Relaxed point defects in Mg2LiInTe4 (I-4)

Each is one defect in a periodic cell, named by the atoms that it adds and removes. Nearby atoms may have rearranged, and its site needn't be the most stable one. Unless it was free, the lattice is the bulk crystal's, which may come from another functional.

In in place of one Te atom (In7Li6Mg12Te23, charge -4, atomic moments summing to 0.6 μB), relaxed in r2SCAN:
48
Lattice="3.2199 -9.6598 -6.4607 3.2199 9.6598 -6.4607 9.6598 -3.2199 6.4607" pbc="T T T"
Mg 6.484 -0.054 -12.824
Mg 6.422 -3.149 -9.747
In 9.588 0.184 -9.484
Mg 6.286 2.751 -9.327
Te 4.633 -1.805 -8.061
Te 11.436 -1.674 -8.101
Te 7.797 -4.697 -7.937
Te 4.904 4.776 -7.863
In 8.177 1.647 -7.558
Li 5.817 0.266 -6.811
Mg 9.495 -2.941 -6.602
Li 12.898 -0.099 -6.448
Li 6.359 -6.452 -6.311
Mg 3.253 -3.55 -6.272
Te 8.083 -0.712 -5.679
Te 8.121 -8.116 -4.967
Te 10.995 -4.79 -5.014
Te 4.578 1.682 -4.88
Te 8.183 4.955 -4.853
Te 4.911 7.978 -4.889
Te 14.389 -1.757 -4.824
Te 11.521 1.673 -4.833
Te 4.599 -5.265 -4.604
In 6.858 -3.287 -3.759
Mg 9.598 0.169 -3.524
Mg 9.599 -6.507 -3.255
In 12.659 -3.353 -3.24
In 6.395 3.329 -3.181
Mg 3.339 -0.066 -3.128
Te 11.068 -1.506 -1.754
Te 5.008 -1.712 -1.716
Te 11.233 -8.143 -1.605
Te 1.645 1.565 -1.554
Te 8.158 1.551 -1.627
Te 8.335 -4.837 -1.51
Te 11.337 4.779 -1.536
Mg 6.491 -0.082 -0.087
Mg 12.678 0.042 -0.051
Li 9.852 -3.26 0.024
Li 3.395 -3.148 -0.02
Li 9.53 3.289 -0.029
Mg 6.696 -6.297 0.089
Te 8.168 -1.686 1.558
Te 11.151 1.706 1.587
Te 11.417 -4.88 1.66
Mg 6.57 -3.241 3.256
In 9.689 -0.047 3.251
In 9.847 -6.486 3.364

In in place of one Li atom (In7Li5Mg12Te24, charge +2), relaxed in r2SCAN:
48
Lattice="3.2199 -9.6598 -6.4607 3.2199 9.6598 -6.4607 9.6598 -3.2199 6.4607" pbc="T T T"
Mg 6.516 -3.286 -9.733
Mg 6.352 3.26 -9.718
Te 4.809 -1.632 -8.083
Te 8.07 1.623 -8.077
Te 8.033 -4.897 -8.044
Te 11.316 -1.594 -8.023
Te 4.851 4.87 -8.04
Li 6.437 -6.479 -6.46
Mg 9.699 -3.27 -6.538
In 6.439 -0.005 -6.471
Te 8.024 -8.023 -4.863
Te 4.843 -4.89 -4.883
Te 11.27 -4.849 -4.87
Te 14.489 -1.586 -4.911
Te 4.816 1.619 -4.853
Te 11.307 1.582 -4.89
Te 8.036 4.885 -4.884
Te 4.826 8.029 -4.889
Te 8.056 -1.636 -4.844
In 6.508 -9.758 -3.288
In 12.822 -3.131 -3.307
Mg 9.66 -6.453 -3.217
In 6.333 -3.279 -3.163
Mg 3.151 -0.075 -3.201
Mg 9.705 0.079 -3.2
In 12.863 3.236 -3.222
In 6.555 3.257 -3.182
Te 11.285 -8.052 -1.603
Te 8.052 -4.822 -1.597
Te 4.798 -1.606 -1.564
Te 11.217 -1.637 -1.585
Te 1.645 1.625 -1.596
Te 11.239 4.807 -1.576
Te 8.087 1.614 -1.546
Mg 12.835 0.045 -0.081
Li 9.692 -9.628 -0.023
Li 3.207 -3.206 0.002
Li 9.621 -3.225 0.003
Mg 6.435 0.002 0.033
Li 9.682 3.226 0.028
Mg 12.833 -6.489 0.076
Mg 6.483 -6.396 0.083
Te 11.226 -4.81 1.563
Te 8.065 -1.627 1.578
Te 11.273 1.616 1.591
Mg 6.473 -3.21 3.237
In 9.665 -0.019 3.222
Mg 9.666 -3.223 6.418

In in place of one Mg atom (In7Li6Mg11Te24, charge -1), relaxed in r2SCAN:
48
Lattice="3.2199 -9.6598 -6.4607 3.2199 9.6598 -6.4607 9.6598 -3.2199 6.4607" pbc="T T T"
Mg 6.361 -3.232 -9.723
Mg 6.343 3.114 -9.716
In 9.726 -0.209 -9.621
Te 8.018 -4.824 -8.085
Te 4.767 -1.635 -8.052
Te 8.053 1.506 -8.078
Te 4.835 4.822 -8.081
Te 11.392 -1.695 -7.958
Li 6.431 -6.431 -6.547
Li 6.437 -0.058 -6.525
Mg 9.61 3.168 -6.471
Mg 9.667 -3.273 -6.447
Li 12.87 0.01 -6.384
In 4.32 -8.505 -5.47
Te 4.857 1.591 -4.991
Te 7.97 -8.101 -4.879
Te 11.194 -4.97 -4.858
Te 4.818 -4.882 -4.867
Te 8.04 -1.61 -4.894
Te 11.24 1.592 -4.853
Te 8.053 4.85 -4.883
Te 4.874 7.913 -4.851
Te 14.272 -1.698 -4.81
Mg 3.218 -0.056 -3.406
In 6.412 -3.23 -3.257
In 6.399 3.221 -3.29
Mg 9.588 -6.54 -3.213
In 12.695 -3.275 -3.182
Mg 9.621 0.004 -3.217
In 12.783 3.27 -3.158
Mg 9.758 6.321 -3.164
Te 1.731 1.701 -1.903
Te 11.238 -8.153 -1.622
Te 8.012 -4.865 -1.604
Te 4.779 -1.601 -1.65
Te 8.035 1.669 -1.605
Te 11.124 -1.641 -1.509
Te 11.475 4.999 -1.48
Li 9.712 3.387 -0.161
Li 3.225 -3.244 -0.052
Mg 6.401 0.015 -0.051
Mg 12.848 -6.527 -0.029
Li 9.579 -3.293 0.03
Mg 12.843 0.017 -0.046
Te 11.213 -4.908 1.518
Te 7.965 -1.654 1.522
Te 11.199 1.695 1.457
In 9.628 0 3.071

In in place of one Mg atom (In17Li16Mg31Te64, charge +1), relaxed in r2SCAN:
128
Lattice="12.8798 12.8798 0 -12.8798 12.8798 0 0 12.8798 12.9213" pbc="T T T"
Mg 0 6.459 0
Li 3.212 9.652 -0.001
Mg -0.001 12.876 -0.001
Li -9.652 16.121 0.024
Li -3.218 16.091 0.001
Li 3.217 16.087 -0.001
Mg -0.004 19.293 0.003
Mg 6.439 19.312 -0.001
Li -3.23 22.508 0.031
Te 1.629 4.827 1.576
Te -1.624 8.076 1.582
Te 4.818 8.069 1.575
Te -4.809 11.25 1.585
Te 1.626 11.249 1.58
Te 8.052 11.239 1.572
Te -8.049 14.521 1.567
Te -1.62 14.509 1.58
Te 4.814 14.508 1.585
Te 11.237 14.515 1.605
Te -4.81 17.692 1.576
Te 1.629 17.681 1.584
Te 8.068 17.682 1.586
Te -1.62 20.933 1.581
Te 4.816 20.947 1.586
Te 1.642 24.121 1.6
In -3.225 6.453 3.223
In 3.226 6.457 3.234
Mg -6.43 9.656 3.222
Mg 0.001 9.665 3.227
In -3.219 12.89 3.227
In 3.212 12.88 3.227
Mg -12.836 16.139 3.246
Mg -6.428 16.114 3.233
Mg -0.004 16.095 3.228
Mg 6.425 16.103 3.225
In -3.23 19.317 3.237
In 3.218 19.315 3.229
Mg -6.454 22.528 3.236
In -9.621 12.943 3.257
Mg -0.042 22.503 3.252
In -3.27 25.709 3.264
Te 1.58 8.034 4.878
Te -1.596 11.284 4.87
Te 4.845 11.286 4.872
Te -4.861 14.471 4.876
Te 1.582 14.472 4.877
Te 8.023 14.484 4.878
Te -8.038 17.723 4.871
Te -1.594 17.722 4.874
Te 4.843 17.722 4.882
Te 11.274 17.714 4.862
Te -4.856 20.916 4.88
Te 1.591 20.92 4.875
Te 8.022 20.911 4.882
Te -1.594 24.158 4.886
Te 4.838 24.154 4.863
Te 1.579 27.358 4.888
Mg -3.221 9.66 6.444
Li -0.003 12.87 6.445
Mg -3.234 16.102 6.443
Mg -9.649 22.526 6.444
Mg -9.653 16.107 6.472
Mg 3.217 16.085 6.451
Li -6.443 19.311 6.459
Li -0.001 19.314 6.458
Li 6.437 19.311 6.46
Li 12.874 19.306 6.454
Mg -3.23 22.524 6.476
Mg 3.213 22.54 6.47
Li 6.438 25.747 6.459
Li -6.446 25.752 6.465
Li -0.003 25.753 6.475
Mg -3.214 28.973 6.471
Te 1.604 11.29 8.031
Te -1.599 14.464 8.031
Te -4.84 17.728 8.042
Te 1.609 17.726 8.047
Te 8.037 17.727 8.038
Te -8.033 20.908 8.043
Te -1.59 20.906 8.046
Te 4.848 20.91 8.036
Te 11.276 20.909 8.045
Te -4.841 24.17 8.045
Te 1.597 24.171 8.045
Te 8.045 24.159 8.045
Te -1.592 27.348 8.048
Te 4.846 27.345 8.042
Te 1.595 30.609 8.042
Te 4.841 14.474 8.054
Mg -3.26 12.919 9.667
In -6.453 16.113 9.682
In -0.06 16.149 9.656
In 6.445 16.107 9.695
Mg -9.648 19.304 9.683
Mg -3.233 19.332 9.684
Mg 3.223 19.334 9.694
In -12.828 22.498 9.655
In -6.432 22.534 9.685
In 6.429 22.544 9.692
In -0.008 22.552 9.692
Mg -9.621 25.71 9.672
Mg -3.216 25.757 9.694
Mg 3.214 25.763 9.692
In 0.002 28.981 9.693
Mg -3.225 32.186 9.696
Te 1.633 14.518 11.308
Te 4.802 17.696 11.336
Te -4.817 20.942 11.341
Te 1.622 20.948 11.33
Te 8.068 20.947 11.33
Te -8.061 24.127 11.347
Te -1.636 24.136 11.344
Te 4.796 24.131 11.339
Te 11.239 24.115 11.319
Te -4.81 27.384 11.335
Te 1.624 27.381 11.337
Te 8.045 27.38 11.335
Te -1.637 30.569 11.339
Te 4.805 30.571 11.345
Te 1.632 33.803 11.342
Te -1.647 17.706 11.353
In -0.002 12.88 12.919
Li -3.251 16.1 12.886
Mg 6.441 19.318 12.919
Li -9.639 22.51 12.891
Li -3.223 22.537 12.92
Mg -6.421 25.753 12.919
Mg 6.416 25.756 12.918

Mg in place of one Li atom (In16Li15Mg33Te64, charge +1), relaxed in r2SCAN:
128
Lattice="12.8798 12.8798 0 -12.8798 12.8798 0 0 12.8798 12.9213" pbc="T T T"
Mg -0.003 6.433 0.002
Li -3.229 9.647 0.007
Li 3.22 9.655 0.004
Mg 0 12.875 0.027
Li -3.222 16.087 0.004
Li 3.226 16.092 0.005
Mg 6.441 19.314 -0.001
Te 1.635 4.811 1.583
Te -1.616 8.072 1.581
Te 4.821 8.068 1.576
Te 1.632 11.246 1.586
Te 8.071 11.241 1.581
Te -4.812 11.253 1.581
Te -8.059 14.517 1.581
Te -1.622 14.511 1.585
Te 4.823 14.504 1.579
Te 11.273 14.51 1.569
Te -4.811 17.69 1.577
Te 1.626 17.683 1.58
Te 8.07 17.688 1.583
Te -1.624 20.944 1.578
Te 4.821 20.948 1.581
Te 1.621 24.126 1.571
Mg -0.032 3.26 3.205
In -3.232 6.46 3.22
In 3.216 6.459 3.23
Mg -6.423 9.648 3.22
Mg 0 9.664 3.232
Mg 6.43 9.659 3.231
In -9.62 12.838 3.192
In -3.219 12.883 3.232
In 3.218 12.888 3.231
In 9.622 12.931 3.19
Mg -6.425 16.102 3.233
Mg 0.003 16.095 3.232
Mg 6.429 16.108 3.22
In -3.218 19.314 3.23
In 3.232 19.308 3.218
Mg 0.036 22.496 3.201
Te -1.621 24.135 4.843
Te 1.584 8.039 4.882
Te -1.593 11.283 4.874
Te 4.843 11.281 4.87
Te -4.852 14.475 4.879
Te 1.584 14.473 4.88
Te 8.014 14.476 4.884
Te -8.038 17.721 4.864
Te -1.594 17.718 4.874
Te 4.847 17.72 4.878
Te 11.282 17.736 4.872
Te -4.851 20.916 4.871
Te 1.589 20.896 4.875
Te 8.026 20.914 4.887
Te 4.86 24.157 4.878
Te 1.614 27.376 4.851
Mg 9.638 16.126 6.425
Mg 3.245 22.5 6.422
Li -0.004 6.446 6.458
Mg -3.214 9.658 6.458
Mg 3.219 9.66 6.459
Li -6.426 12.876 6.46
Li -0.001 12.872 6.459
Li 6.425 12.868 6.458
Mg -9.626 16.122 6.494
Mg -3.217 16.091 6.46
Mg 3.216 16.094 6.457
Li -6.441 19.311 6.455
Li 0.002 19.298 6.458
Li 6.44 19.31 6.464
Mg -3.252 22.509 6.494
Mg -0.002 25.75 6.457
Te 1.601 11.29 8.039
Te -1.59 14.468 8.04
Te 4.846 14.469 8.038
Te -4.84 17.728 8.036
Te 1.601 17.726 8.041
Te 8.045 17.724 8.049
Te -8.031 20.908 8.036
Te -1.597 20.893 8.039
Te 4.846 20.911 8.049
Te 11.29 20.912 8.043
Te -4.855 24.164 8.043
Te 8.044 24.169 8.038
Te 4.863 27.352 8.043
Te 1.605 30.622 8.037
Te 1.62 24.137 8.068
Te -1.615 27.371 8.071
In 0.003 9.668 9.686
Mg -3.214 12.88 9.685
Mg 3.219 12.88 9.683
In -6.427 16.115 9.698
In -0.004 16.104 9.685
In 6.425 16.104 9.686
Mg -9.647 19.335 9.699
Mg -3.232 19.303 9.7
Mg 3.219 19.31 9.685
Mg 9.665 19.328 9.684
In -6.456 22.533 9.699
In -0.053 22.506 9.728
In 6.453 22.545 9.686
Mg -3.265 25.726 9.715
Mg 3.264 25.788 9.71
In 0.05 29.019 9.725
Te 1.63 14.506 11.327
Te -1.63 17.694 11.342
Te 4.804 17.696 11.342
Te -4.816 20.942 11.334
Te 1.629 20.944 11.334
Te 8.067 20.938 11.335
Te -8.077 24.138 11.34
Te 4.808 24.125 11.338
Te 11.243 24.131 11.336
Te -4.819 27.39 11.333
Te 1.631 27.367 11.342
Te 8.068 27.377 11.333
Te -1.639 30.567 11.339
Te 4.805 30.573 11.34
Te 1.622 33.822 11.335
Te -1.641 24.144 11.353
Mg 0.004 12.876 12.889
Li -3.224 16.097 12.912
Li 3.215 16.094 12.914
Mg 6.441 19.315 12.918
Li -9.656 22.526 12.913
Mg -6.438 25.752 12.918
Mg 6.439 25.756 12.915
Mg 0.006 32.194 12.92
Li -3.217 35.408 12.912

Li in place of one Mg atom (In16Li17Mg31Te64, charge -1), relaxed in r2SCAN:
128
Lattice="12.8798 12.8798 0 -12.8798 12.8798 0 0 12.8798 12.9213" pbc="T T T"
Li 3.203 3.23 0.025
Mg 0.028 6.418 0.044
Mg 6.431 6.439 0.002
Li -3.217 9.646 0.004
Li 3.222 9.646 0.001
Li 9.653 9.653 0
Mg -6.451 12.883 0.012
Mg 6.446 12.866 0.002
Mg 12.848 12.892 0.046
Li 9.668 16.07 0.023
Mg 6.449 19.305 0.011
Li 3.211 22.534 0.004
Te 1.609 4.783 1.591
Te -1.63 8.062 1.587
Te 4.826 8.071 1.588
Te -4.813 11.249 1.58
Te 1.623 11.246 1.585
Te 8.061 11.243 1.588
Te -8.071 14.495 1.592
Te -1.619 14.505 1.582
Te 4.824 14.509 1.581
Te 11.273 14.534 1.589
Te -4.818 17.683 1.582
Te 1.625 17.689 1.583
Te 8.075 17.697 1.591
Te -1.617 20.946 1.582
Te 4.819 20.945 1.578
Te 1.634 24.132 1.589
In 3.186 6.406 3.18
Mg -0.001 9.634 3.229
Mg 6.44 9.658 3.224
In -3.224 12.881 3.233
In 3.221 12.883 3.226
In 9.689 12.92 3.18
Mg -6.467 16.099 3.229
Mg 0 16.098 3.23
Mg 6.465 16.095 3.229
In -3.227 19.323 3.224
In 3.22 19.326 3.232
Mg 6.44 22.538 3.234
Mg 0 22.558 3.229
Li -0.002 28.975 3.234
In 9.696 19.293 3.276
In 3.177 25.793 3.278
Te 1.597 8.027 4.871
Te -1.593 11.278 4.872
Te 4.845 11.282 4.875
Te -4.858 14.478 4.878
Te 1.587 14.475 4.88
Te 8.032 14.463 4.873
Te -8.044 17.728 4.868
Te -1.599 17.719 4.873
Te 4.846 17.715 4.871
Te 11.312 17.708 4.865
Te -4.857 20.91 4.881
Te 1.582 20.915 4.879
Te 8.021 20.919 4.872
Te -1.609 24.164 4.863
Te 4.847 24.153 4.865
Te 1.558 27.365 4.875
Mg 3.213 9.647 6.448
Mg 9.679 16.123 6.411
Li 12.865 19.298 6.437
Mg -3.215 22.54 6.447
Li 0.012 25.757 6.434
Mg 3.203 28.94 6.414
Li -0.002 12.87 6.465
Li 6.443 12.878 6.455
Mg -3.223 16.092 6.465
Mg 3.221 16.095 6.466
Li -6.449 19.302 6.454
Li -0.003 19.31 6.465
Li 6.443 19.314 6.457
Mg 3.226 22.54 6.454
Mg 9.655 22.524 6.454
Li 6.434 25.744 6.457
Te 1.606 11.286 8.044
Te 4.844 14.465 8.049
Te -4.838 17.729 8.047
Te 8.042 17.718 8.035
Te -8.033 20.908 8.041
Te -1.6 20.909 8.044
Te 4.842 20.903 8.047
Te 11.294 20.906 8.039
Te -4.839 24.165 8.039
Te 1.595 24.165 8.037
Te 8.046 24.167 8.045
Te -1.6 27.351 8.028
Te 4.846 27.351 8.038
Te 1.611 30.6 8.028
Te -1.591 14.472 8.051
Te 1.597 17.722 8.052
In -0.008 9.667 9.691
Mg 3.211 12.885 9.701
In -0.004 16.104 9.716
In 6.441 16.111 9.689
Mg -3.213 19.313 9.7
Mg 3.216 19.318 9.701
Mg 9.661 19.313 9.677
In -6.443 22.545 9.69
In 0.003 22.541 9.689
In 6.439 22.541 9.689
Mg -3.215 25.766 9.679
Mg 3.218 25.759 9.679
Mg 9.664 25.756 9.698
In -0.001 28.982 9.665
In 6.435 28.976 9.689
Mg 3.217 32.189 9.681
Te 4.803 17.688 11.344
Te -4.818 20.94 11.336
Te 1.616 20.939 11.338
Te 8.067 20.933 11.328
Te -8.076 24.134 11.344
Te -1.638 24.135 11.335
Te 4.802 24.136 11.335
Te 11.251 24.134 11.346
Te -4.819 27.373 11.332
Te 1.62 27.38 11.326
Te 8.064 27.382 11.336
Te -1.631 30.569 11.331
Te 4.808 30.577 11.34
Te 1.627 33.817 11.328
Te 1.618 14.492 11.35
Te -1.634 17.701 11.356
Mg 0 25.752 12.915
Li -3.223 28.969 12.915
Li 3.218 28.969 12.916
Mg -0.002 32.194 12.913

Mg in place of one In atom (In15Li16Mg33Te64, charge -1), relaxed in r2SCAN:
128
Lattice="12.8798 12.8798 0 -12.8798 12.8798 0 0 12.8798 12.9213" pbc="T T T"
Mg 0.003 6.437 0.005
Li -9.663 16.095 0.003
Li 9.656 16.087 0.002
Mg -0.006 25.752 0.004
Te 1.621 4.806 1.594
Te -1.624 8.064 1.585
Te 4.818 8.066 1.578
Te 1.619 11.243 1.585
Te 8.064 11.249 1.581
Te -4.816 11.252 1.582
Te -8.062 14.505 1.583
Te -1.617 14.504 1.557
Te 4.825 14.509 1.586
Te 11.262 14.508 1.593
Te -4.823 17.685 1.588
Te 1.623 17.694 1.56
Te 8.065 17.69 1.582
Te 4.821 20.947 1.583
Te -1.617 20.951 1.586
Te 1.628 24.132 1.587
Mg -6.441 9.661 3.23
Mg 0 9.661 3.23
Mg 6.436 9.659 3.229
In -3.211 12.896 3.216
In 3.215 12.881 3.22
In 9.652 12.883 3.238
Mg -6.446 16.102 3.231
Mg -0.002 16.1 3.201
Mg 6.441 16.097 3.231
In -9.659 19.325 3.238
In -3.227 19.328 3.221
In 3.204 19.317 3.217
In 9.663 19.312 3.242
Mg -0.004 22.536 3.229
In 3.207 25.778 3.243
Mg -0.002 28.978 3.258
Te 1.579 8.038 4.876
Te -1.6 11.283 4.872
Te 4.838 11.28 4.875
Te -4.855 14.473 4.877
Te 1.581 14.479 4.868
Te 8.019 14.478 4.877
Te -8.036 17.715 4.872
Te -1.597 17.718 4.861
Te 4.839 17.724 4.87
Te 11.276 17.716 4.896
Te -4.858 20.914 4.883
Te 1.586 20.915 4.88
Te 8.024 20.917 4.881
Te -1.597 24.153 4.869
Te 4.841 24.16 4.873
Te 1.586 27.357 4.906
Li 0 12.872 6.456
Mg -3.225 16.1 6.455
Mg 3.22 16.091 6.454
Li -6.45 19.311 6.464
Li -0.007 19.311 6.456
Li 6.441 19.307 6.462
Mg -9.663 22.527 6.464
Mg -3.225 22.539 6.464
Mg 3.214 22.539 6.467
Mg 9.665 22.53 6.466
Li -6.441 25.75 6.462
Li -0.045 25.763 6.487
Li 6.433 25.754 6.463
Mg -3.199 28.925 6.502
Mg 3.191 29.026 6.505
Li 0.035 32.17 6.486
Te 1.597 11.285 8.046
Te -1.596 14.471 8.042
Te 4.846 14.472 8.047
Te -4.843 17.725 8.047
Te 1.601 17.726 8.041
Te 8.044 17.729 8.037
Te -1.594 20.91 8.046
Te 4.846 20.909 8.041
Te 11.283 20.902 8.043
Te 1.604 24.173 8.043
Te 8.04 24.166 8.039
Te 4.841 27.347 8.038
Te -8.042 20.905 8.054
Te -4.842 24.167 8.051
Te -1.58 27.357 8.055
Te 1.578 30.594 8.062
Mg -3.183 25.792 9.649
Mg 3.221 12.876 9.689
In -0.003 16.105 9.69
Mg -3.225 19.323 9.689
Mg 3.223 19.322 9.691
In -6.447 22.543 9.685
In 6.44 22.543 9.694
In -0.007 22.565 9.691
Mg 3.186 25.799 9.728
Mg 9.654 25.757 9.691
In -6.422 28.988 9.689
Mg -0.002 28.974 9.692
In 6.414 28.983 9.689
Mg -3.182 32.154 9.727
Mg 3.172 32.162 9.655
In 0 35.403 9.692
Te 1.621 14.5 11.336
Te -1.635 17.696 11.342
Te 4.806 17.693 11.337
Te -4.82 20.941 11.337
Te 1.619 20.941 11.33
Te 8.067 20.936 11.323
Te -8.077 24.136 11.343
Te -1.64 24.139 11.343
Te 4.805 24.135 11.33
Te 11.246 24.134 11.336
Te -4.811 27.377 11.332
Te 1.616 27.394 11.324
Te 8.058 27.383 11.33
Te -1.622 30.554 11.325
Te 4.796 30.578 11.342
Te 1.624 33.817 11.342
Mg 6.445 19.317 12.915
Li -3.22 22.535 12.918
Li 3.217 22.536 12.917
Mg -6.437 25.762 12.913
Mg 0.046 25.778 12.877
Mg 6.433 25.753 12.915
Li 3.202 28.932 12.896
Li -3.21 29.013 12.894
Mg -0.053 32.17 12.879
Mg 6.433 32.189 12.914
Li -3.224 35.406 12.917
Li 3.214 35.409 12.92
